Relaxed crystal structures

Mo8O15 (Pmm2), relaxed in r2SCAN+U:
{"group": "Pmm2", "cell": {"a": 6.404, "b": 6.617, "c": 6.562}, "sites": [["Mo", "1a", 0, 0, 0], ["Mo", "1b", 0, 0.5, 0.4963], ["Mo", "1c", 0.5, 0, 0.9994], ["Mo", "1d", 0.5, 0.5, 0.4997], ["Mo", "2e", 0.2509, 0, 0.499], ["Mo", "2f", 0.249, 0.5, 0.9968], ["O", "1a", 0, 0, 0.2958], ["O", "1a", 0, 0, 0.703], ["O", "1b", 0, 0.5, 0.1931], ["O", "1b", 0, 0.5, 0.7991], ["O", "1c", 0.5, 0, 0.3028], ["O", "1c", 0.5, 0, 0.6963], ["O", "1d", 0.5, 0.5, 0.8108], ["O", "4i", 0.2453, 0.1921, 0.0014], ["O", "4i", 0.2477, 0.3014, 0.4948]]}

SnMo5O8 (P21/c), relaxed in r2SCAN+U:
{"group": "P2_1/c", "cell": {"a": 8.017, "b": 9.545, "c": 10.185, "beta": 109.49}, "sites": [["Sn", "4e", 0.1997, 0.0449, 0.4748], ["Mo", "4e", 0.1213, 0.6266, 0.4791], ["Mo", "4e", 0.0973, 0.1226, 0.8074], ["Mo", "4e", 0.2984, 0.6403, 0.2816], ["Mo", "4e", 0.3056, 0.1212, 0.122], ["Mo", "4e", 0.511, 0.6265, 0.588], ["O", "4e", 0.096, 0.5086, 0.1419], ["O", "4e", 0.1016, 0.7355, 0.818], ["O", "4e", 0.0913, 0.2365, 0.983], ["O", "4e", 0.0937, 0.0011, 0.1444], ["O", "4e", 0.2965, 0.2447, 0.7774], ["O", "4e", 0.3128, 0.754, 0.1175], ["O", "4e", 0.4889, -0.0068, 0.7517], ["O", "4e", 0.4923, 0.2532, 0.5807]]}

MoO3 (P21/c), relaxed in r2SCAN+U:
{"group": "P2_1/c", "cell": {"a": 5.273, "b": 5.122, "c": 7.807, "beta": 91.92}, "sites": [["Mo", "4e", 0.2578, 0.2293, 0.295], ["O", "4e", 0.2533, 0.3312, 0.5049], ["O", "4e", 0.0367, 0.9677, 0.29], ["O", "4e", 0.4536, 0.5455, 0.2091]]}
